Relaxed point defects in SbCsAl2Te2 (P-4m2)

Each is one defect in a periodic cell, named by the atoms that it adds and removes. Nearby atoms may have rearranged, and its site needn't be the most stable one. Unless it was free, the lattice is the bulk crystal's, which may come from another functional.

One interstitial Sb atom (Al16Cs8Sb9Te16, charge -3), relaxed in r2SCAN+rVV10:
49
Lattice="-8.6165 -8.6165 0 8.6165 -8.6165 0 0 -8.6165 10.9621" pbc="T T T"
Sb 0.044 -13.079 0.105
Sb 0.035 -4.177 0.08
Sb -4.548 -8.613 0.186
Al 0.034 -10.79 1.499
Al 4.235 -10.763 1.518
Al 0.016 -6.443 1.518
Al -0.14 -1.843 1.473
Al 0.026 -15.378 1.635
Al -4.224 -10.882 1.615
Al -4.268 -6.352 1.642
Al 4.266 -6.446 1.552
Sb 1.478 -17.369 2.615
Te -2.249 -15.07 3.112
Te -2.032 -10.776 3.096
Te 6.328 -10.755 3.074
Te 2.117 -10.617 3.085
Te 2.111 -6.683 3.086
Te -2.062 -6.434 3.111
Te 2.563 -14.34 3.347
Te -5.969 -11.646 3.282
Cs -4.471 -8.662 5.205
Cs 0.029 -21.449 5.413
Cs 0.013 -12.962 5.447
Cs -4.304 -17.23 5.527
Cs -0.041 -8.619 5.516
Cs 4.438 -12.63 5.646
Cs -0.188 -17.225 5.694
Cs -4.14 -13.186 5.705
Te 6.363 -15.012 7.625
Te -2.231 -10.842 7.674
Te 2.16 -19.397 7.87
Te -6.483 -15.089 7.872
Te 2.161 -15.05 7.859
Te 2.128 -10.738 7.889
Te -2.101 -19.388 8.003
Te -2.11 -15.085 7.985
Al 6.132 -17.221 9.085
Al -2.065 -21.655 9.416
Al 2.136 -21.56 9.447
Al 2.025 -17.217 9.406
Al -2.091 -12.852 9.426
Al 2.154 -12.898 9.446
Al -6.698 -17.218 9.516
Al -2.373 -17.231 9.555
Sb 8.144 -17.154 10.61
Sb -0.113 -17.228 10.944
Sb 4.187 -17.212 10.915
Sb 4.378 -12.954 10.9
Sb -4.268 -12.906 10.915

One interstitial Sb atom (Al16Cs8Sb9Te16, charge +2, atomic moments summing to 0.5 μB), loosely relaxed in r2SCAN+rVV10:
49
Lattice="-8.6165 -8.6165 0 8.6165 -8.6165 0 0 -8.6165 10.9621" pbc="T T T"
Sb -4.266 -12.888 0.041
Sb 4.353 -12.878 0.041
Sb -4.32 -8.578 0.049
Sb 4.39 -8.575 0.047
Al 0.032 -14.913 1.246
Al 0.029 -2.238 1.27
Al -4.195 -10.731 1.548
Al 0.042 -10.711 1.538
Al -4.193 -6.422 1.542
Al 0.043 -6.442 1.535
Al 4.3 -10.724 1.556
Al 4.295 -6.427 1.553
Te -2.025 -14.916 3.009
Te 2.122 -14.891 2.993
Te -6.49 -10.859 3.003
Te 6.586 -10.833 3.024
Sb 0.103 -17.175 3.124
Te -2.085 -10.754 3.133
Te 2.177 -10.754 3.126
Te -2.085 -6.398 3.128
Te 2.175 -6.394 3.127
Cs -4.233 -17.186 5.396
Cs -4.304 -8.57 5.386
Cs -4.26 -12.891 5.47
Cs 4.356 -12.881 5.473
Cs 0.052 -8.577 5.489
Cs 0.049 -21.429 5.606
Cs 0.049 -12.953 5.607
Cs 0.028 -17.201 6.441
Te -6.417 -15.033 7.829
Te 6.497 -15.037 7.817
Te -2.099 -10.733 7.811
Te 2.189 -10.739 7.826
Te -2.301 -19.356 7.913
Te 2.388 -19.352 7.912
Te -2.295 -15.027 7.918
Te 2.386 -15.03 7.914
Al -6.361 -17.195 9.325
Al 6.42 -17.195 9.317
Al -2.18 -21.527 9.387
Al 2.257 -21.52 9.392
Al -2.177 -12.852 9.388
Al 2.252 -12.862 9.396
Al -2.19 -17.193 9.483
Al 2.259 -17.191 9.479
Sb 0.039 -21.36 10.8
Sb 0.037 -13.017 10.809
Sb 0.031 -8.582 10.762
Sb 0.038 -17.193 10.936

One interstitial Sb atom (Al16Cs8Sb9Te16, charge -2, atomic moments summing to 0.5 μB), loosely relaxed in r2SCAN+rVV10:
49
Lattice="-8.6165 -8.6165 0 8.6165 -8.6165 0 0 -8.6165 10.9621" pbc="T T T"
Sb 0.006 -13.06 0.085
Sb -4.489 -8.635 0.13
Sb 0.013 -4.163 0.087
Al -0.007 -10.796 1.516
Al 4.273 -10.761 1.533
Al 4.315 -6.48 1.538
Al -0.004 -6.424 1.526
Al -4.255 -10.88 1.587
Al -4.264 -6.383 1.567
Al -0.04 -1.855 1.567
Al 0.083 -15.346 1.656
Sb 1.648 -17.416 2.798
Te -2.196 -15.086 3.122
Te 2.365 -14.333 3.111
Te -6.185 -11.714 3.092
Te -2.102 -10.773 3.125
Te 6.374 -10.744 3.106
Te 2.122 -10.57 3.084
Te 2.14 -6.681 3.079
Te -2.115 -6.441 3.122
Cs -4.412 -8.619 5.333
Cs -0.018 -21.464 5.487
Cs -4.315 -17.225 5.524
Cs -0.013 -12.96 5.499
Cs -0.016 -8.61 5.503
Cs -4.208 -13.099 5.616
Cs 4.356 -12.736 5.564
Cs -0.232 -17.215 5.759
Te 6.369 -15.029 7.644
Te -2.221 -10.794 7.696
Te -2.165 -19.403 7.948
Te 2.139 -19.396 7.876
Te -6.482 -15.081 7.869
Te 2.139 -15.053 7.879
Te 2.129 -10.758 7.881
Te -2.159 -15.05 7.967
Al 6.233 -17.199 9.155
Al -2.086 -21.631 9.391
Al 2.05 -17.224 9.422
Al -2.094 -12.832 9.417
Al 2.127 -21.553 9.458
Al -6.63 -17.226 9.467
Al -2.324 -17.233 9.512
Al 2.144 -12.904 9.469
Sb 8.28 -17.174 10.69
Sb 4.233 -17.232 10.912
Sb 4.382 -12.972 10.902
Sb -4.262 -12.891 10.909
Sb -0.098 -17.225 10.961

One interstitial Cs atom (Al16Cs9Sb8Te16, charge +1), loosely relaxed in r2SCAN+rVV10:
49
Lattice="-8.6165 -8.6165 0 8.6165 -8.6165 0 0 -8.6165 10.9621" pbc="T T T"
Sb -8.61 -8.619 0.005
Sb -4.399 -8.616 0.066
Sb 4.44 -8.616 0.089
Al 0.016 -14.909 1.36
Al 0.012 -2.328 1.365
Al -4.216 -10.814 1.51
Al 4.241 -10.827 1.506
Al 0.008 -10.749 1.473
Al 0.008 -6.49 1.475
Al -4.215 -6.421 1.511
Al 4.242 -6.407 1.509
Te -2.183 -14.762 2.945
Te 6.428 -11.095 2.948
Te 2.207 -14.824 2.958
Te -6.41 -11.026 2.96
Te -2.094 -10.724 3.072
Te 2.122 -10.749 3.065
Te -2.094 -6.506 3.074
Te 2.121 -6.496 3.066
Cs -0.055 -17.233 3.848
Cs -4.332 -8.618 5.324
Cs 4.368 -8.618 5.304
Cs -4.3 -12.923 5.434
Cs 4.315 -12.931 5.431
Cs 0.023 -8.62 5.43
Cs 0.028 -21.493 5.554
Cs 0.029 -12.974 5.552
Cs 0.055 -17.244 7.011
Te -6.475 -15.123 7.794
Te 6.516 -15.127 7.788
Te -2.081 -10.731 7.792
Te 2.131 -10.727 7.795
Te -2.409 -19.427 7.897
Te 2.482 -19.428 7.929
Te -2.409 -15.043 7.891
Te 2.469 -15.042 7.924
Al -2.201 -21.621 9.346
Al -2.197 -12.853 9.347
Al 2.211 -21.621 9.356
Al -6.481 -17.233 9.381
Al 6.498 -17.236 9.375
Al 2.207 -12.848 9.353
Al -2.313 -17.232 9.488
Al 2.347 -17.233 9.52
Sb 0.006 -21.44 10.779
Sb 0.006 -13.029 10.783
Sb 0.01 -17.236 10.852
Sb -4.298 -12.933 10.911
Sb 4.314 -12.918 10.91

One interstitial Al atom (Al17Cs8Sb8Te16, charge +3), relaxed in r2SCAN+rVV10:
49
Lattice="-8.6165 -8.6165 0 8.6165 -8.6165 0 0 -8.6165 10.9621" pbc="T T T"
Sb 0.037 -8.62 0.079
Sb 4.259 -8.618 0.084
Al -0.187 -14.971 1.468
Al -4.124 -10.884 1.466
Al -4.124 -6.353 1.47
Al -0.185 -2.266 1.469
Al 0.015 -10.795 1.584
Al 4.29 -10.796 1.585
Al -6.464 -8.618 1.606
Al 0.017 -6.443 1.583
Al 4.288 -6.441 1.586
Te 2.153 -15.032 2.989
Te -6.461 -10.82 2.99
Te -2.17 -15.071 3.139
Te 2.153 -10.9 3.146
Te -2.139 -10.783 3.139
Te 6.448 -10.783 3.139
Te -2.136 -6.454 3.138
Te 2.152 -6.339 3.149
Cs 4.265 -8.619 5.448
Cs -0.009 -17.238 5.516
Cs 4.329 -17.235 5.52
Cs 0.055 -8.621 5.451
Cs -0.02 -21.532 5.564
Cs -4.283 -12.909 5.559
Cs -0.022 -12.931 5.565
Cs 4.335 -12.945 5.56
Te -2.19 -19.361 7.862
Te 2.156 -19.372 7.858
Te -6.456 -15.076 7.867
Te -2.199 -15.109 7.864
Te 2.158 -15.096 7.859
Te 6.505 -15.112 7.866
Te 2.159 -10.771 7.869
Te -2.109 -10.74 7.869
Al -6.472 -17.231 9.345
Al -2.16 -21.544 9.375
Al 2.147 -21.531 9.391
Al -1.987 -17.235 9.361
Al 2.146 -17.234 9.416
Al 6.279 -17.234 9.367
Al -2.161 -12.925 9.377
Al 2.146 -12.935 9.389
Sb -0.016 -21.481 10.902
Sb 4.314 -21.48 10.901
Sb 8.572 -17.235 10.95
Sb -0.015 -12.989 10.901
Sb 4.314 -12.992 10.899
Sb -4.277 -17.233 10.952

One interstitial Al atom (Al17Cs8Sb8Te16, charge +2, atomic moments summing to 0.4 μB), relaxed in r2SCAN+rVV10:
49
Lattice="-8.6165 -8.6165 0 8.6165 -8.6165 0 0 -8.6165 10.9621" pbc="T T T"
Sb 0.026 -8.62 0.054
Sb 4.265 -8.616 0.056
Al -0.171 -14.989 1.482
Al -4.145 -10.865 1.475
Al -4.144 -6.369 1.477
Al -0.17 -2.25 1.484
Al 0.015 -10.783 1.569
Al 4.284 -10.779 1.568
Al 0.014 -6.456 1.567
Al 4.283 -6.455 1.569
Al -6.465 -8.619 1.691
Te 2.149 -14.972 3.039
Te -6.466 -10.883 3.039
Te -2.185 -15.067 3.135
Te 2.152 -10.857 3.134
Te -2.131 -10.781 3.137
Te 6.43 -10.786 3.136
Te -2.13 -6.455 3.137
Te 2.149 -6.379 3.134
Cs -0.015 -17.236 5.521
Cs -4.278 -8.618 5.521
Cs 0.047 -8.62 5.461
Cs 4.278 -8.62 5.461
Cs -0.021 -21.527 5.555
Cs -4.278 -12.918 5.551
Cs -0.021 -12.939 5.555
Cs 4.34 -12.936 5.553
Te -6.453 -15.063 7.832
Te 2.159 -10.786 7.833
Te -2.174 -19.371 7.856
Te 2.163 -19.375 7.86
Te -2.18 -15.099 7.854
Te 2.165 -15.094 7.862
Te 6.499 -15.106 7.857
Te -2.111 -10.748 7.861
Al -6.473 -17.233 9.328
Al -2.159 -21.545 9.371
Al 2.148 -21.542 9.389
Al -2.049 -17.234 9.387
Al 2.143 -17.235 9.422
Al 6.337 -17.234 9.393
Al -2.158 -12.926 9.371
Al 2.147 -12.925 9.389
Sb -0.017 -21.49 10.91
Sb 4.317 -21.484 10.906
Sb -4.296 -17.232 10.933
Sb 8.591 -17.237 10.939
Sb -0.017 -12.98 10.911
Sb 4.315 -12.986 10.906

Te in place of one Cs atom (Al16Cs7Sb8Te17, charge +1), relaxed in r2SCAN+rVV10:
48
Lattice="-8.6165 -8.6165 0 8.6165 -8.6165 0 0 -8.6165 10.9621" pbc="T T T"
Sb 4.224 -12.925 0.012
Sb 4.214 -8.616 0.026
Sb 8.585 -8.617 0.01
Sb 4.225 -4.311 0.011
Sb 0.001 -8.62 0.056
Al -0.219 -15.045 1.46
Al -4.192 -10.756 1.507
Al -4.193 -6.481 1.507
Al -0.219 -2.186 1.467
Al -0.012 -10.782 1.578
Al 4.27 -10.78 1.563
Al -0.011 -6.453 1.573
Al 4.272 -6.454 1.564
Te 2.054 -14.94 3.001
Te -6.561 -10.914 3.003
Te -2.22 -15.089 3.126
Te 2.132 -10.92 3.146
Te 6.391 -10.762 3.128
Te 2.131 -6.314 3.145
Te -2.157 -10.789 3.156
Te -2.155 -6.449 3.152
Te 1.274 -17.234 4.407
Cs -4.212 -17.229 5.516
Cs 0.068 -8.618 5.473
Cs -0.082 -21.437 5.578
Cs -0.079 -13.032 5.571
Cs -4.276 -12.93 5.595
Cs 4.337 -12.928 5.593
Cs -3.993 -8.612 5.709
Te 2.125 -19.378 7.832
Te 2.135 -15.088 7.838
Te -2.129 -19.347 7.886
Te -6.473 -15.084 7.861
Te -2.138 -15.119 7.887
Te 2.132 -10.764 7.863
Te 6.497 -15.058 7.954
Te -2.117 -10.794 7.955
Al -2.229 -21.473 9.43
Al 2.089 -21.529 9.385
Al -6.511 -17.232 9.401
Al -2.137 -17.234 9.448
Al 2.091 -17.234 9.384
Al -2.229 -12.993 9.432
Al 2.089 -12.934 9.388
Al 6.394 -17.234 9.479
Sb -0.063 -21.494 10.938
Sb -4.342 -17.234 10.948
Sb -0.063 -12.966 10.941

Te in place of one Cs atom (Al16Cs7Sb8Te17, charge -1), loosely relaxed in r2SCAN+rVV10:
48
Lattice="-8.6165 -8.6165 0 8.6165 -8.6165 0 0 -8.6165 10.9621" pbc="T T T"
Sb -0.024 -17.207 0.043
Sb -4.301 -12.905 0.039
Sb -0.026 -12.881 0.015
Sb -0.003 -8.563 0.033
Sb -4.296 -8.549 0.001
Sb -0.06 -4.125 0.161
Al 4.096 -10.794 1.467
Al -4.121 -10.696 1.518
Al -4.223 -6.353 1.5
Al 0.055 -15.036 1.562
Al -0.021 -10.724 1.57
Al 4.361 -6.471 1.571
Al 0.013 -6.387 1.564
Al -0.251 -1.929 1.836
Te 2.28 -14.846 3.015
Te -6.248 -11.272 3.025
Te -2.099 -15.154 3.125
Te 6.085 -10.907 3.082
Te 2.07 -10.704 3.142
Te -2.133 -6.483 3.129
Te 2.194 -6.509 3.129
Te -2.108 -10.786 3.179
Te 0.619 -18.044 4.141
Cs -0.078 -21.46 5.511
Cs 4.116 -17.219 5.451
Cs 0.022 -13.068 5.478
Cs -0.004 -8.587 5.513
Cs -4.164 -17.216 5.556
Cs -4.215 -13.012 5.644
Cs 4.266 -12.92 5.588
Te -2.121 -10.723 7.845
Te -2.109 -19.351 7.881
Te 2.109 -19.382 7.856
Te -6.506 -15.111 7.861
Te 6.418 -15.062 7.872
Te -2.079 -15.045 7.913
Te 2.093 -15.01 7.941
Te 2.151 -10.767 7.904
Al -2.169 -21.502 9.415
Al 2.095 -21.538 9.381
Al -2.131 -17.205 9.429
Al 2.108 -17.215 9.395
Al 6.439 -17.211 9.433
Al -2.118 -12.867 9.433
Al -6.49 -17.243 9.453
Al 2.082 -12.879 9.531
Sb -4.343 -12.896 10.847
Sb 4.258 -17.214 10.943

Te in place of one Cs atom (Al16Cs7Sb8Te17, charge -3), relaxed in r2SCAN+rVV10:
48
Lattice="-8.6165 -8.6165 0 8.6165 -8.6165 0 0 -8.6165 10.9621" pbc="T T T"
Sb -0.029 -12.996 0.024
Sb -0.029 -4.259 0.026
Sb 4.281 -12.953 0.165
Sb -4.336 -12.928 0.162
Al -0.024 -10.781 1.495
Al 4.221 -10.667 1.482
Al -4.258 -10.646 1.483
Al -4.266 -6.618 1.488
Al 4.22 -6.593 1.486
Al -0.027 -6.477 1.493
Al -0.03 -15.151 1.566
Al -0.029 -2.105 1.568
Te -2.235 -15.175 3.048
Te 2.181 -15.198 3.046
Te -6.427 -10.687 3.038
Te 6.38 -10.699 3.047
Te -2.127 -10.741 3.124
Te 2.097 -10.744 3.11
Te -2.131 -6.519 3.121
Te 2.093 -6.515 3.109
Cs 4.301 -12.953 5.349
Cs 0.009 -21.248 5.433
Cs 0.012 -13.239 5.415
Cs -4.316 -12.928 5.351
Cs -0.022 -8.63 5.532
Cs -4.055 -17.246 5.601
Cs 4.009 -17.246 5.605
Te 0.032 -17.239 6.451
Te 6.451 -15.123 7.849
Te -2.159 -10.752 7.846
Te 2.127 -10.742 7.847
Te -2.299 -19.701 7.886
Te 2.281 -19.706 7.919
Te -6.477 -15.133 7.851
Te -2.291 -14.801 7.893
Te 2.282 -14.793 7.919
Al -1.602 -17.252 8.706
Al 1.7 -17.248 8.818
Al 6.358 -17.247 9.435
Al -2.26 -21.693 9.512
Al 2.202 -21.712 9.52
Al -6.381 -17.247 9.451
Al -2.261 -12.799 9.512
Al 2.201 -12.781 9.516
Sb -4.026 -17.244 10.706
Sb 4.021 -17.244 10.718
Sb -0.022 -17.246 10.854
Sb -0.019 -8.627 10.911

Te in place of one Cs atom (Al16Cs7Sb8Te17, charge -2, atomic moments summing to 0.6 μB), relaxed in r2SCAN+rVV10:
48
Lattice="-8.6165 -8.6165 0 8.6165 -8.6165 0 0 -8.6165 10.9621" pbc="T T T"
Sb -0.03 -12.985 0.001
Sb -0.028 -4.268 0.001
Sb -4.331 -12.935 0.1
Sb 4.286 -12.94 0.1
Al -0.023 -15.142 1.54
Al -0.019 -10.791 1.513
Al -4.273 -10.686 1.48
Al 4.239 -10.696 1.49
Al -4.273 -6.573 1.481
Al 4.242 -6.563 1.49
Al -0.022 -6.467 1.508
Al -0.023 -2.115 1.541
Te -2.21 -15.167 3.042
Te 2.175 -15.174 3.031
Te -6.441 -10.703 3.031
Te 6.404 -10.713 3.042
Te -2.145 -10.761 3.105
Te 2.115 -10.758 3.106
Te -2.145 -6.507 3.105
Te 2.113 -6.507 3.097
Cs 4.297 -12.952 5.341
Cs -4.319 -12.931 5.342
Cs 0.006 -21.345 5.41
Cs 0.003 -13.15 5.404
Cs -4.089 -17.245 5.55
Cs -0.016 -8.63 5.495
Cs 4.039 -17.246 5.551
Te 0.021 -17.248 6.781
Te -6.472 -15.132 7.822
Te 6.446 -15.126 7.813
Te -2.163 -10.751 7.817
Te 2.139 -10.742 7.823
Te 2.272 -19.658 7.898
Te -2.29 -19.647 7.87
Te -2.294 -14.843 7.865
Te 2.271 -14.839 7.892
Al -1.829 -17.243 8.978
Al 1.85 -17.247 9.019
Al -6.41 -17.245 9.412
Al 6.387 -17.245 9.399
Al -2.238 -21.69 9.466
Al 2.18 -21.706 9.479
Al -2.238 -12.804 9.467
Al 2.181 -12.79 9.475
Sb -4.096 -17.245 10.742
Sb 4.095 -17.246 10.761
Sb -0.009 -17.247 10.913
Sb -0.018 -8.628 10.897

Sb in place of one Cs atom (Al16Cs7Sb9Te16, charge +2), relaxed in r2SCAN+rVV10:
48
Lattice="-8.6165 -8.6165 0 8.6165 -8.6165 0 0 -8.6165 10.9621" pbc="T T T"
Sb 4.287 -12.931 0.032
Sb 4.286 -4.317 0.037
Sb -0.021 -17.25 0.111
Sb -4.244 -8.623 0.079
Sb -0.021 -8.631 0.071
Sb 4.199 -8.624 0.08
Al -0.03 -14.8 1.408
Al -0.034 -2.462 1.41
Al -4.241 -10.787 1.57
Al -0.011 -10.764 1.626
Al 4.213 -10.787 1.572
Al -4.238 -6.46 1.569
Al -0.01 -6.497 1.623
Al 4.214 -6.463 1.574
Te -2.122 -14.956 3.068
Te 2.087 -14.956 3.063
Te -6.532 -10.919 3.064
Te 6.491 -10.908 3.07
Sb 0.015 -17.244 3.155
Te -2.164 -10.829 3.198
Te 2.139 -10.836 3.204
Te -2.161 -6.42 3.198
Te 2.138 -6.412 3.203
Cs -4.205 -17.242 5.498
Cs 4.212 -17.24 5.504
Cs -0.004 -8.627 5.537
Cs -0.013 -21.489 5.64
Cs -0.007 -12.989 5.638
Cs -4.316 -12.933 5.625
Cs 4.304 -12.937 5.624
Te -2.158 -19.358 7.85
Te 2.141 -19.358 7.852
Te -2.164 -15.129 7.856
Te 2.151 -15.126 7.854
Te -6.478 -15.125 7.955
Te 6.469 -15.126 7.963
Te -2.138 -10.741 7.957
Te 2.135 -10.741 7.957
Al -2.235 -21.498 9.387
Al 2.187 -21.501 9.383
Al -2.132 -17.245 9.427
Al 2.084 -17.242 9.424
Al -2.233 -12.982 9.384
Al 2.19 -12.981 9.384
Al -6.371 -17.241 9.515
Al 6.321 -17.243 9.516
Sb -0.022 -21.366 10.822
Sb -0.02 -13.126 10.821

Sb in place of one Cs atom (Al16Cs7Sb9Te16, charge -2), relaxed in r2SCAN+rVV10:
48
Lattice="-8.6165 -8.6165 0 8.6165 -8.6165 0 0 -8.6165 10.9621" pbc="T T T"
Sb 0.03 -12.973 0.008
Sb -0.006 -4.259 0.007
Sb 4.315 -12.917 0.109
Sb -0.015 -8.613 0.056
Al -4.269 -10.716 1.441
Al 0.007 -15.133 1.536
Al 4.264 -10.679 1.506
Al -4.259 -6.539 1.504
Al 4.276 -6.524 1.452
Al 0.001 -2.1 1.536
Al 0.002 -10.79 1.555
Al 0.008 -6.439 1.56
Te 2.187 -15.158 3.05
Te -2.189 -15.146 3.02
Te -6.413 -10.702 3.016
Te -2.163 -10.773 3.093
Te 2.15 -10.738 3.134
Te 6.435 -10.701 3.05
Te -2.14 -6.49 3.135
Te 2.175 -6.461 3.102
Cs 0.024 -21.386 5.394
Cs -0.003 -13.079 5.375
Cs -4.294 -12.911 5.373
Cs 4.312 -12.939 5.386
Cs 0.015 -8.621 5.476
Cs 4.045 -17.261 5.554
Cs -4.029 -17.204 5.561
Sb -0.061 -17.277 7.049
Te -6.448 -15.156 7.816
Te 6.453 -15.113 7.794
Te 2.153 -14.926 7.84
Te -2.144 -10.693 7.81
Te 2.185 -10.744 7.798
Te 2.27 -19.696 7.886
Te -2.14 -19.559 7.851
Te -2.257 -14.751 7.889
Al 1.822 -17.322 9.095
Al -1.873 -17.124 9.108
Al -2.134 -21.667 9.415
Al -6.416 -17.256 9.397
Al 6.391 -17.213 9.393
Al 2.154 -12.823 9.408
Al 2.23 -21.733 9.468
Al -2.215 -12.72 9.472
Sb -4.125 -17.219 10.767
Sb 4.106 -17.238 10.766
Sb 4.317 -12.934 10.945
Sb -0.012 -8.614 10.89

Sb in place of one Cs atom (Al16Cs7Sb9Te16, charge -4), loosely relaxed in r2SCAN+rVV10:
48
Lattice="-8.6165 -8.6165 0 8.6165 -8.6165 0 0 -8.6165 10.9621" pbc="T T T"
Sb -0.02 -12.992 0.058
Sb -0.02 -4.237 0.055
Sb -4.323 -12.91 0.203
Sb 4.293 -12.942 0.199
Al -0.013 -10.743 1.484
Al -4.273 -10.622 1.517
Al 4.25 -10.633 1.489
Al -4.272 -6.611 1.52
Al 4.247 -6.602 1.494
Al -0.014 -6.487 1.48
Al -0.017 -15.142 1.612
Al -0.016 -2.09 1.613
Te -2.226 -15.168 3.082
Te 2.19 -15.18 3.094
Te -6.424 -10.678 3.095
Te -2.109 -10.721 3.137
Te 2.107 -10.721 3.113
Te 6.39 -10.692 3.081
Te -2.107 -6.514 3.136
Te 2.102 -6.513 3.115
Cs 0.033 -21.31 5.418
Cs 0.035 -13.156 5.415
Cs -4.3 -12.908 5.372
Cs 4.319 -12.94 5.368
Cs -4.035 -17.235 5.647
Cs 4.037 -17.237 5.649
Cs 0.001 -8.618 5.573
Sb 0.098 -17.236 6.188
Te -2.227 -19.695 7.886
Te 2.257 -19.719 7.924
Te -6.445 -15.142 7.897
Te 6.465 -15.12 7.887
Te -2.228 -14.773 7.881
Te 2.26 -14.744 7.92
Te -2.144 -10.73 7.888
Te 2.171 -10.71 7.898
Al -1.363 -17.234 8.464
Al 1.508 -17.231 8.568
Al -2.256 -21.671 9.533
Al -6.349 -17.233 9.523
Al 6.358 -17.233 9.496
Al -2.256 -12.798 9.531
Al 2.217 -21.705 9.55
Al 2.219 -12.763 9.551
Sb 4.005 -17.231 10.72
Sb -3.999 -17.23 10.758
Sb -0.017 -17.232 10.811
Sb -0.006 -8.615 10.951

Sb in place of one Cs atom (Al16Cs7Sb9Te16, charge +1, atomic moments summing to 0.4 μB), relaxed in r2SCAN+rVV10:
48
Lattice="-8.6165 -8.6165 0 8.6165 -8.6165 0 0 -8.6165 10.9621" pbc="T T T"
Sb -4.329 -12.932 0.048
Sb 4.286 -12.94 0.048
Sb -4.3 -8.626 0.009
Sb 4.262 -8.625 0.012
Sb -0.018 -8.626 0.071
Al -0.019 -15.024 1.419
Al -0.019 -2.227 1.419
Al -4.257 -10.757 1.558
Al -0.012 -10.78 1.602
Al 4.231 -10.76 1.556
Al -4.261 -6.497 1.56
Al -0.011 -6.472 1.602
Al 4.232 -6.493 1.559
Te -2.119 -15.015 3.09
Te 2.084 -15.017 3.091
Te 6.494 -10.854 3.088
Te -6.527 -10.847 3.086
Te -2.167 -10.809 3.181
Te 2.145 -10.811 3.18
Te -2.168 -6.443 3.18
Te 2.145 -6.444 3.182
Sb -0.008 -17.244 3.706
Cs -4.196 -17.243 5.532
Cs 4.188 -17.243 5.529
Cs -0.008 -8.63 5.535
Cs -0.006 -21.477 5.597
Cs -0.007 -13.003 5.592
Cs -4.315 -12.937 5.586
Cs 4.301 -12.934 5.587
Te -2.132 -19.37 7.868
Te 2.116 -19.372 7.868
Te -6.463 -15.083 7.893
Te -2.14 -15.115 7.874
Te 2.128 -15.111 7.872
Te 6.44 -15.08 7.894
Te -2.167 -10.786 7.889
Te 2.15 -10.787 7.889
Al -2.202 -21.508 9.413
Al 2.159 -21.511 9.411
Al -6.444 -17.244 9.411
Al -2.131 -17.245 9.431
Al 2.09 -17.243 9.428
Al 6.398 -17.243 9.41
Al -2.203 -12.972 9.412
Al 2.159 -12.971 9.413
Sb -0.018 -21.476 10.915
Sb -0.019 -13.008 10.915
Sb -0.023 -8.625 10.911

Sb in place of one Cs atom (Al16Cs7Sb9Te16, charge -1, atomic moments summing to 0.5 μB), relaxed in r2SCAN+rVV10:
48
Lattice="-8.6165 -8.6165 0 8.6165 -8.6165 0 0 -8.6165 10.9621" pbc="T T T"
Sb -0.003 -8.617 0.126
Al -0.002 -15.129 1.513
Al -4.299 -10.735 1.485
Al 4.296 -10.726 1.479
Al -4.295 -6.498 1.493
Al 4.298 -6.498 1.477
Al -0.001 -2.105 1.515
Al 0.001 -10.81 1.589
Al 0 -6.422 1.588
Te -2.171 -15.134 3.03
Te 2.167 -15.145 3.035
Te -6.447 -10.707 3.036
Te 6.445 -10.713 3.032
Te -2.171 -10.785 3.108
Te 2.18 -10.777 3.105
Te -2.167 -6.461 3.116
Te 2.179 -6.455 3.103
Cs 0.007 -21.378 5.397
Cs 0.002 -13.085 5.39
Cs -4.299 -12.921 5.391
Cs 4.314 -12.933 5.39
Cs 0.009 -8.617 5.444
Cs -4.11 -17.228 5.469
Cs 4.125 -17.235 5.477
Sb -0.003 -17.259 7.117
Te 2.207 -19.517 7.847
Te -6.435 -15.111 7.79
Te 6.46 -15.101 7.784
Te -2.188 -14.969 7.847
Te 2.21 -14.959 7.84
Te -2.153 -10.748 7.793
Te 2.178 -10.741 7.786
Te -2.181 -19.493 7.851
Al -1.95 -17.224 9.298
Al 1.917 -17.232 9.269
Al 2.163 -21.651 9.41
Al -2.151 -21.646 9.413
Al -6.426 -17.234 9.372
Al 6.41 -17.23 9.368
Al -2.157 -12.827 9.415
Al 2.158 -12.823 9.401
Sb -4.198 -17.23 10.837
Sb 4.178 -17.228 10.819
Sb 4.309 -12.921 10.945
Sb -0.008 -8.617 10.872
Sb 0.008 -21.567 10.958
Sb -4.307 -12.925 10.956
Sb 0.006 -12.897 10.955

Sb in place of one Cs atom (Al16Cs7Sb9Te16, charge -3, atomic moments summing to 0.4 μB), relaxed in r2SCAN+rVV10:
48
Lattice="-8.6165 -8.6165 0 8.6165 -8.6165 0 0 -8.6165 10.9621" pbc="T T T"
Sb -0.018 -12.987 0.031
Sb -0.02 -4.241 0.032
Sb -4.322 -12.904 0.131
Sb 4.294 -12.946 0.133
Al -0.02 -10.778 1.522
Al 4.233 -10.672 1.474
Al -4.271 -10.637 1.488
Al -4.274 -6.596 1.491
Al 4.236 -6.559 1.476
Al -0.019 -6.454 1.521
Al -0.019 -15.14 1.572
Al -0.021 -2.091 1.576
Te -2.224 -15.164 3.048
Te 6.387 -10.687 3.05
Te 2.183 -15.176 3.063
Te -6.429 -10.68 3.06
Te -2.137 -10.741 3.13
Te 2.121 -10.732 3.113
Te -2.138 -6.501 3.13
Te 2.121 -6.505 3.112
Cs 0.024 -21.349 5.406
Cs 0.022 -13.116 5.392
Cs -4.318 -12.919 5.384
Cs 4.301 -12.935 5.385
Cs -0.015 -8.62 5.525
Cs -4.035 -17.234 5.618
Cs 4.022 -17.233 5.615
Sb 0.169 -17.234 6.571
Te 6.449 -15.112 7.847
Te -2.153 -10.735 7.846
Te -2.211 -19.666 7.862
Te 2.218 -19.71 7.912
Te -6.453 -15.148 7.856
Te -2.227 -14.804 7.872
Te 2.223 -14.766 7.919
Te 2.157 -10.7 7.854
Al -1.508 -17.234 8.742
Al 1.762 -17.238 8.901
Al 6.387 -17.233 9.431
Al -2.231 -21.668 9.492
Al 2.199 -21.725 9.502
Al -6.359 -17.233 9.472
Al -2.233 -12.794 9.493
Al 2.198 -12.741 9.5
Sb -4.01 -17.23 10.73
Sb 4.058 -17.229 10.723
Sb 0.007 -17.232 10.926
Sb -0.004 -8.617 10.918
